Relaxed structures from a DFT study of Rh on Si's site at the 90° Shockley partial in Si (Fd-3m)

They can include metastable forms and reference structures, such as a clean host or a free molecule. Learned potentials proposed many of the starting structures, and made any amorphous part.

The defect in the dipole's cell (RhSi575, net moment 1 μB), relaxed in r2SCAN:
576
Lattice="18.8602 -18.9094 0.0129 21.0645 18.9094 -0.0214 0 0 15.3992" pbc="T T T"
Si 19.641 -16.15 0.018
Si 21.829 -15.348 0.02
Si 15.072 -12.998 0.014
Si 21.739 -12.991 0.015
Si 17.293 -12.202 0.017
Si 23.923 -12.161 0.015
Si 10.549 -9.867 0.015
Si 17.263 -9.837 0.013
Si 23.9 -9.82 0.012
Si 19.489 -9.052 0.013
Si 19.52 -6.691 0.013
Si 26.129 -6.701 0.009
Si 8.259 -5.884 0.01
Si 15.071 -5.896 0.006
Si 21.748 -5.902 0.011
Si 28.345 -5.945 0.05
Si 15.17 -3.529 0.004
Si 21.865 -3.545 0.002
Si 3.677 -2.757 0.019
Si 17.445 -2.756 0.003
Si 17.74 -0.407 0.013
Si 1.08 0.396 0.029
Si 20.26 2.747 0.005
Si 34.016 2.702 0.012
Si 7.34 2.792 0.003
Si 13.744 2.897 0.017
Si 29.333 3.421 0.039
Si 22.511 3.542 0.002
Si 36.225 3.547 0.003
Si 15.954 3.605 0.007
Si 29.362 5.822 0.017
Si 16.016 5.94 0.011
Si 22.618 5.901 0.002
Si 31.609 6.639 -0.003
Si 18.226 6.71 0.003
Si 24.863 6.676 0.002
Si 24.893 9.044 0.001
Si 11.644 9.067 -0.004
Si 18.248 9.057 0.006
Si 13.851 9.82 0.031
Si 20.456 9.849 -0.002
Si 27.128 9.827 0.013
Si 20.421 12.205 -0.004
Si 27.103 12.203 0.001
Si 16.023 12.94 -0.007
Si 22.629 12.995 -0.006
Si 22.533 15.354 -0.009
Si 18.094 16.133 -0.015
Si 28.399 -3.603 0.082
Si 3.347 -0.398 0.08
Si 7.629 0.429 0.072
Si 13.834 12.151 0.069
Si 30.606 -2.863 0.174
Si 13.349 0.615 0.263
Si 31.137 -0.616 0.658
Si 11.135 0.618 1.255
Si 33.339 -0.608 1.661
Si 11.721 -3.424 1.806
Si 10.579 2.869 1.761
Si 16.324 -16.147 1.941
Si 18.524 -15.346 1.944
Si 18.423 -12.989 1.939
Si 25.024 -12.96 1.926
Si 13.898 -12.256 1.937
Si 20.63 -12.198 1.938
Si 13.894 -9.863 1.93
Si 20.598 -9.842 1.935
Si 27.188 -9.822 1.913
Si 16.134 -9.062 1.94
Si 29.407 -9.104 1.937
Si 9.432 -9.043 1.942
Si 22.806 -9.043 1.938
Si 16.167 -6.686 1.942
Si 22.835 -6.692 1.935
Si 9.436 -6.637 1.93
Si 18.415 -5.907 1.939
Si 25.05 -5.912 1.931
Si 11.688 -5.823 1.869
Si 25.142 -3.56 1.93
Si 4.831 -3.535 1.949
Si 18.523 -3.543 1.938
Si 33.753 -2.897 1.932
Si 20.777 -2.752 1.924
Si 14.058 -2.699 1.908
Si 21.048 -0.4 1.91
Si 27.612 -0.426 1.872
Si 23.319 0.387 1.859
Si 37.707 0.401 1.913
Si 23.622 2.737 1.914
Si 4.075 2.76 1.935
Si 16.967 2.756 1.937
Si 32.733 3.384 1.928
Si 19.193 3.546 1.932
Si 25.916 3.484 1.904
Si 6.227 3.607 1.907
Si 12.712 3.732 1.923
Si 32.722 5.799 1.919
Si 19.297 5.902 1.929
Si 25.989 5.863 1.914
Si 12.735 6.04 1.934
Si 14.951 6.737 1.938
Si 21.521 6.697 1.926
Si 8.342 6.766 1.866
Si 28.268 9.026 1.935
Si 21.555 9.057 1.926
Si 17.153 9.847 1.931
Si 23.78 9.847 1.923
Si 17.119 12.19 1.931
Si 23.754 12.212 1.922
Si 19.31 12.988 1.924
Si 25.978 13.008 1.926
Si 19.205 15.338 1.912
Si 21.392 16.142 1.914
Si 21.079 18.501 1.925
Si 29.405 -6.788 1.954
Si 31.596 -6.016 2.029
Si 27.352 -2.78 1.972
Si 7.056 -2.706 1.957
Si 14.53 -0.37 2.01
Si 4.478 0.413 2.001
Si 16.748 0.401 1.96
Si 30.384 2.643 2.026
Si 28.251 6.625 1.955
Si 14.956 9.063 1.951
Si 31.585 -3.692 2.103
Si 6.791 -0.339 2.107
Si 29.81 0.337 2.315
Si 11.234 -0.34 3.464
Si 34.251 0.335 3.677
Si 9.469 3.684 3.698
Si 26.09 -9.071 3.844
Si 12.777 -9.031 3.847
Si 12.794 -6.631 3.825
Si 28.337 -3.738 3.848
Si 21.847 -3.55 3.85
Si 24.072 -2.759 3.847
Si 10.66 -2.647 3.754
Si 24.295 -0.405 3.82
Si 36.564 -0.418 3.784
Si 1.101 0.403 3.846
Si 26.511 0.375 3.762
Si 33.987 2.702 3.827
Si 13.684 2.788 3.832
Si 22.524 3.539 3.84
Si 36.21 3.531 3.835
Si 22.629 5.904 3.845
Si 9.451 6.008 3.768
Si 24.875 6.685 3.836
Si 24.91 9.06 3.841
Si 20.413 12.194 3.85
Si 27.146 12.251 3.846
Si 22.619 12.984 3.846
Si 22.512 15.341 3.841
Si 18.11 16.145 3.839
Si 19.647 -16.147 3.869
Si 21.832 -15.343 3.871
Si 15.065 -13.012 3.858
Si 21.734 -12.992 3.864
Si 17.289 -12.214 3.862
Si 23.926 -12.194 3.86
Si 10.549 -9.872 3.862
Si 23.891 -9.851 3.859
Si 17.263 -9.849 3.86
Si 19.488 -9.061 3.86
Si 19.522 -6.701 3.858
Si 26.093 -6.744 3.855
Si 28.308 -6.043 3.867
Si 15.056 -5.869 3.865
Si 21.746 -5.905 3.858
Si 8.322 -5.804 3.864
Si 34.821 -3.613 3.882
Si 15.13 -3.492 3.869
Si 8.31 -3.388 3.854
Si 3.65 -2.767 3.865
Si 17.425 -2.743 3.865
Si 3.333 -0.406 3.871
Si 17.725 -0.393 3.921
Si 13.431 0.429 3.903
Si 19.996 0.396 3.869
Si 20.273 2.748 3.853
Si 26.985 2.702 3.868
Si 7.295 2.893 3.858
Si 15.903 3.553 3.859
Si 29.357 5.82 3.912
Si 15.993 5.904 3.862
Si 31.609 6.633 3.853
Si 18.208 6.688 3.854
Si 11.643 6.771 3.858
Si 18.237 9.039 3.853
Si 11.641 9.089 3.869
Si 13.858 9.813 3.883
Si 20.445 9.838 3.852
Si 27.151 9.858 3.852
Si 13.843 12.135 3.917
Si 16.02 12.955 3.866
Si 30.467 -2.873 4.029
Si 29.323 3.421 3.974
Si 7.703 0.603 4.125
Si 29.909 -0.62 4.521
Si 9.907 0.609 5.126
Si 27.694 -0.61 5.505
Si 10.445 2.853 5.631
Si 11.712 -3.433 5.739
Si 27.293 -2.891 5.723
Si 33.413 -0.432 5.711
Si 37.694 0.394 5.704
Si 8.357 6.75 5.718
Si 21.1 18.509 5.743
Si 16.299 -16.156 5.786
Si 18.507 -15.357 5.792
Si 18.413 -12.998 5.79
Si 25.023 -12.944 5.799
Si 13.941 -12.207 5.783
Si 20.622 -12.208 5.79
Si 20.588 -9.852 5.788
Si 13.916 -9.831 5.77
Si 27.195 -9.827 5.765
Si 22.796 -9.059 5.782
Si 29.4 -9.064 5.801
Si 9.43 -9.048 5.788
Si 16.152 -9.047 5.782
Si 16.183 -6.68 5.779
Si 22.817 -6.713 5.784
Si 29.396 -6.743 5.816
Si 9.434 -6.646 5.785
Si 31.601 -6.004 5.848
Si 18.428 -5.905 5.783
Si 25.027 -5.944 5.779
Si 11.682 -5.831 5.763
Si 4.816 -3.552 5.78
Si 25.089 -3.609 5.776
Si 18.534 -3.546 5.779
Si 33.705 -2.795 5.783
Si 7.026 -2.709 5.771
Si 14.021 -2.694 5.818
Si 20.784 -2.75 5.777
Si 21.065 -0.4 5.788
Si 4.317 0.408 5.822
Si 16.591 0.407 5.846
Si 23.303 0.404 5.768
Si 16.956 2.749 5.785
Si 4.079 2.772 5.784
Si 23.6 2.754 5.776
Si 19.191 3.538 5.776
Si 25.87 3.538 5.767
Si 32.859 3.506 5.784
Si 6.236 3.631 5.802
Si 12.657 3.59 5.76
Si 12.7 5.937 5.773
Si 19.296 5.898 5.777
Si 25.971 5.901 5.772
Si 32.785 5.88 5.773
Si 14.916 6.694 5.788
Si 21.524 6.687 5.772
Si 28.23 6.663 5.807
Si 14.937 9.033 5.804
Si 21.556 9.048 5.773
Si 28.259 9.049 5.785
Si 17.143 9.817 5.78
Si 23.782 9.832 5.771
Si 17.119 12.159 5.777
Si 23.75 12.198 5.768
Si 19.304 12.987 5.773
Si 25.972 12.992 5.77
Si 19.208 15.344 5.772
Si 21.397 16.146 5.77
Si 31.583 -3.681 5.899
Si 6.526 -0.374 5.884
Si 14.267 -0.332 5.948
Si 30.635 2.678 5.883
Si 31.227 0.369 6.168
Si 9.814 -0.372 7.311
Si 26.771 0.358 7.505
Si 10.409 -2.681 7.597
Si 24.457 -0.407 7.634
Si 34.514 0.368 7.601
Si 27.025 2.712 7.649
Si 9.465 3.68 7.59
Si 9.441 6.003 7.646
Si 19.641 -16.149 7.718
Si 21.829 -15.347 7.72
Si 15.073 -12.996 7.714
Si 21.74 -12.989 7.715
Si 17.294 -12.201 7.717
Si 23.924 -12.158 7.714
Si 10.551 -9.864 7.715
Si 17.265 -9.836 7.713
Si 23.901 -9.816 7.711
Si 12.786 -9.052 7.697
Si 19.491 -9.051 7.713
Si 26.108 -9.033 7.69
Si 12.816 -6.666 7.675
Si 19.523 -6.69 7.713
Si 26.13 -6.693 7.704
Si 8.26 -5.884 7.71
Si 15.072 -5.895 7.706
Si 21.752 -5.9 7.711
Si 28.34 -5.921 7.732
Si 28.393 -3.58 7.657
Si 34.788 -3.632 7.696
Si 8.185 -3.51 7.699
Si 15.171 -3.529 7.705
Si 21.857 -3.542 7.706
Si 3.678 -2.757 7.72
Si 17.446 -2.756 7.706
Si 24.094 -2.75 7.7
Si 17.741 -0.407 7.713
Si 36.723 -0.412 7.663
Si 1.081 0.397 7.729
Si 19.98 0.397 7.694
Si 20.261 2.747 7.705
Si 34.016 2.704 7.712
Si 7.341 2.793 7.703
Si 13.745 2.896 7.719
Si 29.336 3.431 7.741
Si 22.512 3.542 7.704
Si 36.225 3.548 7.704
Si 15.955 3.605 7.708
Si 29.364 5.829 7.719
Si 16.016 5.94 7.712
Si 22.618 5.901 7.703
Si 31.611 6.644 7.697
Si 18.227 6.71 7.704
Si 24.863 6.676 7.705
Si 11.641 6.757 7.694
Si 24.893 9.043 7.702
Si 11.635 9.085 7.71
Si 18.248 9.056 7.707
Si 13.848 9.824 7.729
Si 20.456 9.849 7.699
Si 27.129 9.827 7.713
Si 20.421 12.204 7.697
Si 27.103 12.203 7.701
Si 16.017 12.942 7.693
Si 22.63 12.994 7.695
Si 22.534 15.354 7.694
Si 18.09 16.133 7.696
Si 3.347 -0.398 7.781
Si 7.63 0.43 7.772
Si 13.826 12.154 7.76
Si 30.601 -2.859 7.857
Si 13.35 0.614 7.964
Si 31.134 -0.613 8.352
Si 11.136 0.618 8.956
Si 33.332 -0.607 9.36
Si 11.721 -3.424 9.506
Si 27.352 -2.722 9.509
Si 27.607 -0.384 9.547
Si 10.579 2.87 9.461
Si 16.325 -16.146 9.641
Si 18.526 -15.344 9.644
Si 18.425 -12.987 9.639
Si 25.027 -12.953 9.625
Si 13.897 -12.256 9.637
Si 20.633 -12.195 9.638
Si 13.894 -9.863 9.629
Si 20.602 -9.839 9.635
Si 27.188 -9.809 9.613
Si 16.134 -9.062 9.64
Si 29.392 -9.053 9.648
Si 9.432 -9.043 9.642
Si 22.81 -9.037 9.637
Si 16.169 -6.685 9.642
Si 22.844 -6.687 9.636
Si 9.436 -6.637 9.63
Si 18.417 -5.907 9.639
Si 25.06 -5.903 9.631
Si 11.688 -5.824 9.569
Si 25.159 -3.557 9.63
Si 4.833 -3.535 9.649
Si 18.525 -3.544 9.641
Si 33.71 -2.9 9.641
Si 20.779 -2.754 9.631
Si 14.059 -2.7 9.609
Si 21.05 -0.402 9.611
Si 23.322 0.386 9.56
Si 37.708 0.402 9.614
Si 23.623 2.736 9.616
Si 4.077 2.763 9.634
Si 16.968 2.755 9.637
Si 32.733 3.384 9.628
Si 19.195 3.546 9.632
Si 25.918 3.483 9.611
Si 6.228 3.612 9.607
Si 12.712 3.734 9.623
Si 32.721 5.8 9.619
Si 19.298 5.901 9.629
Si 25.99 5.862 9.619
Si 12.734 6.042 9.635
Si 14.95 6.74 9.637
Si 21.522 6.696 9.627
Si 8.344 6.776 9.567
Si 28.267 9.027 9.636
Si 14.953 9.067 9.649
Si 21.556 9.056 9.626
Si 17.152 9.848 9.631
Si 23.781 9.845 9.625
Si 17.115 12.191 9.63
Si 23.755 12.21 9.623
Si 19.307 12.988 9.623
Si 25.979 13.008 9.626
Si 19.205 15.339 9.616
Si 21.392 16.143 9.616
Si 21.08 18.503 9.626
Si 29.378 -6.716 9.677
Si 31.592 -6.021 9.72
Si 7.057 -2.706 9.656
Si 14.531 -0.372 9.71
Si 4.479 0.415 9.701
Si 16.749 0.401 9.661
Si 30.386 2.639 9.728
Si 28.251 6.626 9.657
Si 31.524 -3.706 9.81
Si 6.792 -0.338 9.807
Si 29.808 0.333 10.014
Si 11.234 -0.34 11.163
Si 34.248 0.334 11.375
Si 9.469 3.687 11.397
Si 12.777 -9.033 11.546
Si 26.11 -9.039 11.544
Si 12.793 -6.632 11.525
Rh 28.198 -3.62 11.478
Si 10.659 -2.648 11.454
Si 24.297 -0.412 11.521
Si 36.561 -0.417 11.482
Si 26.516 0.349 11.467
Si 1.103 0.407 11.545
Si 33.986 2.701 11.526
Si 13.685 2.785 11.529
Si 22.526 3.538 11.542
Si 36.21 3.53 11.535
Si 22.63 5.902 11.546
Si 9.45 6.012 11.467
Si 24.877 6.68 11.541
Si 24.911 9.057 11.544
Si 20.412 12.194 11.548
Si 27.146 12.251 11.546
Si 22.619 12.985 11.545
Si 22.516 15.342 11.54
Si 18.096 16.145 11.536
Si 19.651 -16.142 11.569
Si 21.837 -15.336 11.57
Si 15.064 -13.012 11.557
Si 21.741 -12.983 11.563
Si 17.288 -12.214 11.561
Si 23.935 -12.179 11.559
Si 10.548 -9.873 11.562
Si 17.264 -9.849 11.559
Si 23.905 -9.83 11.558
Si 19.49 -9.06 11.559
Si 19.525 -6.7 11.557
Si 26.127 -6.696 11.561
Si 15.055 -5.87 11.564
Si 21.751 -5.905 11.558
Si 28.329 -5.889 11.618
Si 8.322 -5.804 11.563
Si 21.866 -3.551 11.552
Si 34.803 -3.614 11.578
Si 15.13 -3.492 11.57
Si 8.31 -3.388 11.554
Si 3.653 -2.766 11.564
Si 24.098 -2.766 11.553
Si 17.425 -2.743 11.566
Si 3.335 -0.405 11.57
Si 17.726 -0.394 11.621
Si 13.431 0.427 11.602
Si 19.998 0.395 11.569
Si 20.274 2.747 11.553
Si 26.989 2.682 11.573
Si 7.296 2.895 11.558
Si 15.903 3.554 11.557
Si 29.356 5.816 11.612
Si 15.993 5.906 11.56
Si 31.608 6.63 11.553
Si 18.208 6.688 11.553
Si 11.64 6.782 11.554
Si 18.237 9.039 11.551
Si 11.635 9.104 11.563
Si 13.856 9.817 11.582
Si 20.445 9.838 11.551
Si 27.151 9.858 11.553
Si 13.837 12.139 11.615
Si 16.015 12.954 11.564
Si 29.322 3.415 11.674
Si 30.347 -2.963 11.751
Si 7.704 0.604 11.824
Si 29.891 -0.668 12.207
Si 9.908 0.609 12.824
Si 27.688 -0.678 13.196
Si 10.446 2.853 13.329
Si 11.71 -3.434 13.439
Si 33.409 -0.436 13.409
Si 37.694 0.394 13.402
Si 8.357 6.754 13.416
Si 21.1 18.511 13.441
Si 16.299 -16.156 13.485
Si 18.507 -15.357 13.492
Si 18.413 -12.999 13.489
Si 25.024 -12.94 13.498
Si 13.938 -12.212 13.483
Si 20.622 -12.209 13.489
Si 20.588 -9.854 13.487
Si 13.914 -9.835 13.47
Si 27.196 -9.822 13.464
Si 22.795 -9.062 13.483
Si 29.398 -9.056 13.497
Si 9.43 -9.049 13.488
Si 16.15 -9.05 13.482
Si 16.182 -6.682 13.478
Si 22.813 -6.72 13.486
Si 29.398 -6.728 13.521
Si 9.434 -6.647 13.485
Si 25.022 -5.957 13.484
Si 18.427 -5.906 13.481
Si 11.681 -5.832 13.463
Si 4.817 -3.552 13.479
Si 25.121 -3.632 13.474
Si 18.538 -3.548 13.478
Si 27.363 -2.984 13.503
Si 20.79 -2.753 13.475
Si 33.684 -2.797 13.474
Si 7.026 -2.708 13.47
Si 14.019 -2.695 13.518
Si 21.067 -0.403 13.488
Si 4.318 0.409 13.521
Si 16.591 0.407 13.544
Si 23.306 0.399 13.467
Si 16.955 2.749 13.484
Si 23.601 2.749 13.477
Si 4.08 2.774 13.483
Si 19.191 3.539 13.475
Si 25.876 3.52 13.473
Si 32.853 3.495 13.484
Si 6.237 3.633 13.501
Si 12.658 3.588 13.455
Si 12.702 5.934 13.463
Si 19.296 5.898 13.476
Si 25.974 5.888 13.475
Si 32.78 5.872 13.473
Si 14.916 6.695 13.486
Si 21.524 6.687 13.471
Si 28.229 6.66 13.506
Si 14.937 9.034 13.502
Si 21.555 9.048 13.473
Si 28.258 9.047 13.485
Si 17.144 9.816 13.478
Si 23.781 9.833 13.47
Si 17.119 12.158 13.474
Si 23.75 12.198 13.467
Si 19.304 12.987 13.471
Si 25.971 12.993 13.469
Si 19.208 15.344 13.463
Si 21.398 16.147 13.465
Si 31.607 -6.013 13.558
Si 31.556 -3.693 13.604
Si 6.527 -0.373 13.583
Si 14.267 -0.333 13.647
Si 30.627 2.658 13.578
Si 31.216 0.339 13.857
Si 9.814 -0.372 15.01
Si 26.775 0.309 15.217
Si 10.408 -2.681 15.296
Si 24.454 -0.416 15.335
Si 34.512 0.368 15.297
Si 9.465 3.678 15.288
Si 9.442 6.001 15.343
Si 12.785 -9.054 15.397
Si 26.107 -9.04 15.392
Si 12.815 -6.667 15.374
Si 34.795 -3.635 15.379
Si 8.184 -3.51 15.398
Si 24.106 -2.758 15.393
Si 36.722 -0.412 15.36
Si 19.979 0.397 15.392
Si 27.027 2.678 15.354
Si 11.645 6.744 15.385
